Relaxed surfaces of SnB2O3F2 (P31m)

Miller indices refer to the conventional cell with roughly a = 4.5 Å, c = 4.6 Å. A slab's termination, or an adsorbate's site, needn't be the most stable one. Unless it was free, the lattice is the bulk crystal's, which may come from another functional.

A (10-10) slab (8 B, 8 F, 12 O and 4 Sn atoms), relaxed in RPBE with the first 16 atoms held:
32
Lattice="4.4966 0 0 0 9.3401 0 0 0 22.0684" pbc="T T F"
O 1.371 1.514 9.514
O 1.371 6.185 9.514
B 0 1.997 9.736
F 0 3.444 9.736
B 0 6.667 9.736
F 0 8.114 9.736
Sn 2.248 0.023 11.034
O 4.003 1.514 11.034
Sn 2.248 4.693 11.034
O 4.003 6.185 11.034
B 0 1.997 12.332
F 0 3.444 12.332
B 0 6.667 12.332
F 0 8.114 12.332
O 1.371 1.514 12.554
O 1.371 6.185 12.554
Sn 4.39 0.409 6.85
O 1.802 1.123 7.131
F 1.791 6.799 7.265
F 2.152 3.28 8.073
B 2.19 1.887 8.305
B 2.279 6.406 8.464
O 3.63 1.466 8.629
O 3.606 6.252 8.641
O 3.606 1.581 13.427
O 3.63 6.136 13.439
B 2.279 1.736 13.605
B 2.19 6.557 13.764
F 2.152 7.95 13.995
F 1.791 2.129 14.803
O 1.802 5.793 14.938
Sn 4.39 5.079 15.218

A (10-10) slab (8 B, 8 F, 12 O and 4 Sn atoms), relaxed in RPBE with the first 18 atoms held:
32
Lattice="4.4966 0 0 0 9.3401 0 0 0 22.0684" pbc="T T F"
Sn 4.39 0.409 5.6
O 1.802 1.123 5.881
F 1.791 6.799 6.015
F 2.152 3.28 6.823
B 2.19 1.887 7.055
B 2.279 6.406 7.214
O 3.63 1.466 7.379
O 3.606 6.252 7.391
O 1.371 1.514 8.264
O 1.371 6.185 8.264
B 0 1.997 8.486
F 0 3.444 8.486
B 0 6.667 8.486
F 0 8.114 8.486
Sn 2.248 0.023 9.784
O 4.003 1.514 9.784
Sn 2.248 4.693 9.784
O 4.003 6.185 9.784
B 0.012 6.633 11.133
B 4.42 1.9 11.167
F 4.413 8.053 11.21
F 4.459 3.344 11.321
O 1.416 6.211 11.264
O 1.339 1.43 11.363
O 3.554 1.37 12.199
O 3.658 6.009 12.191
B 2.233 1.554 12.425
B 2.209 6.409 12.537
F 2.159 7.758 12.936
O 1.806 5.502 13.595
F 1.779 1.87 13.654
Sn 4.388 4.815 13.897

A (10-10) slab with H added as an adsorbate (16 B, 16 F, 1 H, 24 O and 8 Sn atoms, net moment 1 μB), relaxed in RPBE with the first 36 atoms held:
65
Lattice="8.9933 0 0 0 9.3401 0 0 0 22.0684" pbc="T T F"
Sn 4.39 0.409 5.6
Sn 8.886 0.409 5.6
O 1.802 1.123 5.881
O 6.299 1.123 5.881
F 1.791 6.799 6.015
F 6.288 6.799 6.015
F 2.152 3.28 6.823
F 6.649 3.28 6.823
B 2.19 1.887 7.055
B 6.687 1.887 7.055
B 2.279 6.406 7.214
B 6.776 6.406 7.214
O 3.63 1.466 7.379
O 8.126 1.466 7.379
O 3.606 6.252 7.391
O 8.103 6.252 7.391
O 1.371 1.514 8.264
O 5.868 1.514 8.264
O 1.371 6.185 8.264
O 5.868 6.185 8.264
B 0 1.997 8.486
B 4.497 1.997 8.486
F 0 3.444 8.486
F 4.497 3.444 8.486
B 0 6.667 8.486
B 4.497 6.667 8.486
F 0 8.114 8.486
F 4.497 8.114 8.486
Sn 2.248 0.023 9.784
Sn 6.745 0.023 9.784
O 4.003 1.514 9.784
O 8.5 1.514 9.784
Sn 2.248 4.693 9.784
Sn 6.745 4.693 9.784
O 4.003 6.185 9.784
O 8.5 6.185 9.784
B 4.512 6.654 11.11
B 4.425 1.91 11.162
B 8.926 1.932 11.158
B 8.968 6.622 11.174
F 8.9 8.046 11.221
F 4.451 8.074 11.165
O 5.844 1.469 11.349
F 4.446 3.375 11.306
F 8.981 3.356 11.253
O 5.889 6.196 11.265
O 1.352 1.439 11.358
O 1.386 6.182 11.351
O 3.569 1.397 12.202
O 8.058 1.406 12.193
O 8.103 6.02 12.203
O 3.639 6.079 12.19
B 2.238 1.555 12.426
B 6.742 1.6 12.414
B 6.696 6.422 12.509
B 2.244 6.591 12.485
F 2.23 7.981 12.705
F 6.587 7.757 12.936
F 6.268 1.913 13.639
O 6.275 5.487 13.593
F 1.79 1.827 13.663
Sn 4.366 4.737 13.802
O 1.861 5.924 13.781
Sn 8.451 5.011 14.298
H 1.776 6.625 14.45

A (10-10) slab (16 B, 16 F, 24 O and 8 Sn atoms), relaxed in RPBE with the first 36 atoms held:
64
Lattice="8.9933 0 0 0 9.3401 0 0 0 22.0684" pbc="T T F"
Sn 4.39 0.409 5.6
Sn 8.886 0.409 5.6
O 1.802 1.123 5.881
O 6.299 1.123 5.881
F 1.791 6.799 6.015
F 6.288 6.799 6.015
F 2.152 3.28 6.823
F 6.649 3.28 6.823
B 2.19 1.887 7.055
B 6.687 1.887 7.055
B 2.279 6.406 7.214
B 6.776 6.406 7.214
O 3.63 1.466 7.379
O 8.126 1.466 7.379
O 3.606 6.252 7.391
O 8.103 6.252 7.391
O 1.371 1.514 8.264
O 5.868 1.514 8.264
O 1.371 6.185 8.264
O 5.868 6.185 8.264
B 0 1.997 8.486
B 4.497 1.997 8.486
F 0 3.444 8.486
F 4.497 3.444 8.486
B 0 6.667 8.486
B 4.497 6.667 8.486
F 0 8.114 8.486
F 4.497 8.114 8.486
Sn 2.248 0.023 9.784
Sn 6.745 0.023 9.784
O 4.003 1.514 9.784
O 8.5 1.514 9.784
Sn 2.248 4.693 9.784
Sn 6.745 4.693 9.784
O 4.003 6.185 9.784
O 8.5 6.185 9.784
B 0.011 6.632 11.134
B 4.508 6.632 11.133
B 4.421 1.9 11.167
B 8.918 1.901 11.167
F 4.415 8.053 11.21
F 8.909 8.052 11.211
F 4.455 3.346 11.322
F 8.954 3.346 11.321
O 1.415 6.21 11.264
O 5.912 6.209 11.264
O 1.343 1.436 11.36
O 5.839 1.437 11.36
O 3.558 1.368 12.197
O 8.054 1.37 12.198
O 3.658 6.01 12.191
O 8.155 6.008 12.191
B 2.236 1.553 12.424
B 6.733 1.555 12.424
B 2.21 6.411 12.537
B 6.706 6.408 12.538
F 2.162 7.761 12.932
F 6.656 7.756 12.937
O 1.807 5.506 13.596
O 6.304 5.499 13.594
F 1.781 1.866 13.653
F 6.277 1.869 13.653
Sn 4.388 4.813 13.896
Sn 8.886 4.816 13.899
